Relaxed crystal structures

HfGeF8 (P6222), relaxed in r2SCAN+rVV10:
{"group": "P6_222", "cell": {"a": 6.716, "c": 10.528}, "sites": [["Hf", "3b", 0, 0, 0.5], ["Ge", "3c", 0.5, 0, 0], ["F", "6i", 0.1005, 0.201, 0], ["F", "6i", 0.6475, 0.295, 0], ["F", "12k", 0.2901, -0.0245, 0.1223]]}

HfGeF8 (P21/c), relaxed in r2SCAN+rVV10:
{"group": "P2_1/c", "cell": {"a": 8.853, "b": 6.472, "c": 10.347, "beta": 96.91}, "sites": [["Hf", "4e", -0.0292, 0.177, 0.1972], ["Ge", "4e", 0.3274, -0.1055, 0.095], ["F", "4e", -0.0785, -0.1327, 0.1577], ["F", "4e", 0.0295, -0.0133, 0.3596], ["F", "4e", 0.1756, 0.1126, 0.1462], ["F", "4e", 0.2195, -0.26, 0.2224], ["F", "4e", 0.133, -0.1794, -0.0117], ["F", "4e", 0.4466, -0.0189, 0.2242], ["F", "4e", 0.3539, 0.0612, -0.0287], ["F", "4e", 0.3943, -0.3351, 0.0469]]}

HfGeF8 (C2/c), relaxed in r2SCAN+rVV10:
{"group": "C2/c", "cell": {"a": 11.291, "b": 6.413, "c": 13.51, "beta": 84.02}, "sites": [["Hf", "8f", 0.2382, 0.2386, 0.1528], ["Ge", "4a", 0, 0, 0], ["Ge", "4e", 0, 0.4785, 0.25], ["F", "8f", 0.0857, 0.0862, 0.1062], ["F", "8f", 0.359, 0.4634, 0.0849], ["F", "8f", 0.0414, -0.2517, 0.0165], ["F", "8f", 0.305, 0.0912, 0.0384], ["F", "8f", 0.2751, 0.4759, 0.2626], ["F", "8f", 0.0933, 0.2775, 0.2893], ["F", "8f", 0.0846, 0.68, 0.3015], ["F", "8f", -0.1077, 0.4769, 0.3603]]}

HfGeF8 (C2/c), relaxed in r2SCAN+rVV10:
{"group": "C2/c", "cell": {"a": 5.202, "b": 8.672, "c": 10.398, "beta": 88.58}, "sites": [["Hf", "4e", 0, 0.6605, 0.25], ["Ge", "4a", 0, 0, 0], ["F", "8f", -0.0031, -0.196, 0.0469], ["F", "8f", 0.2244, 0.0509, 0.1245], ["F", "8f", -0.2752, 0.04, 0.1077], ["F", "8f", 0.2702, 0.8034, 0.2427]]}

HfGeF8 (Pmma), relaxed in r2SCAN+rVV10:
{"group": "Pmma", "cell": {"a": 5.311, "b": 5.747, "c": 7.636}, "sites": [["Hf", "2e", 0.25, 0, 0.2161], ["Ge", "2f", 0.25, 0.5, 0.7429], ["F", "2a", 0, 0, 0], ["F", "2e", 0.25, 0, 0.4632], ["F", "2f", 0.25, 0.5, 0.5205], ["F", "2f", 0.25, 0.5, 0.9694], ["F", "8l", 0.0034, 0.272, 0.7463]]}

HfGeF8 (Cmmm), relaxed in r2SCAN+rVV10:
{"group": "Cmmm", "cell": {"a": 5.484, "b": 7.669, "c": 5.611}, "sites": [["Hf", "2a", 0, 0, 0], ["Ge", "2c", 0.5, 0, 0.5], ["F", "4i", 0, 0.2518, 0], ["F", "4j", 0, 0.2774, 0.5], ["F", "8o", 0.2567, 0, 0.2672]]}

HfGeF8 (Pbcm), relaxed in r2SCAN+rVV10:
{"group": "Pbcm", "cell": {"a": 7.725, "b": 5.254, "c": 11.447}, "sites": [["Hf", "4d", 0.2119, 0.7401, 0.25], ["Ge", "4c", 0.2515, 0.25, 0], ["F", "4c", 0.4711, 0.25, 0], ["F", "4c", 0.0281, 0.25, 0], ["F", "8e", 0.2493, 0.5304, 0.0985], ["F", "8e", 0.2449, 0.0346, 0.1286], ["F", "4d", 0.0261, 0.4431, 0.25], ["F", "4d", 0.4556, 0.7367, 0.25]]}

HfGeF8 (C2/c), relaxed in r2SCAN+rVV10:
{"group": "C2/c", "cell": {"a": 7.374, "b": 12.303, "c": 5.293, "beta": 96.22}, "sites": [["Hf", "4e", 0, 0.0951, 0.25], ["Ge", "4e", 0, 0.6713, 0.25], ["F", "8f", 0.036, 0.2077, 0.9687], ["F", "8f", 0.0677, 0.4062, 0.0099], ["F", "8f", 0.1439, 0.0234, 0.5924], ["F", "8f", 0.2398, 0.3277, 0.6739]]}

HfSiF8 (Cccm), relaxed in r2SCAN+rVV10:
{"group": "Cccm", "cell": {"a": 6.562, "b": 11.072, "c": 6.977}, "sites": [["Hf", "4a", 0, 0, 0.25], ["Si", "4e", 0.25, 0.25, 0], ["F", "8l", 0.0178, 0.2955, 0], ["F", "8l", 0.1473, 0.9408, 0], ["F", "16m", 0.192, 0.1435, 0.1766]]}

HfSiF8 (Pnma), relaxed in r2SCAN+rVV10:
{"group": "Pnma", "cell": {"a": 5.356, "b": 7.171, "c": 11.531}, "sites": [["Hf", "4c", 0.237, 0.25, 0.1527], ["Si", "4c", 0.2117, 0.25, 0.5666], ["F", "4c", 0.0985, 0.25, 0.4208], ["F", "4c", 0.3531, 0.25, 0.6866], ["F", "4c", 0.4244, 0.25, 0.8961], ["F", "4c", 0.4922, 0.25, 0.4883], ["F", "8d", 0.0398, 0.5898, 0.7666], ["F", "8d", 0.225, 0.4934, 0.5607]]}
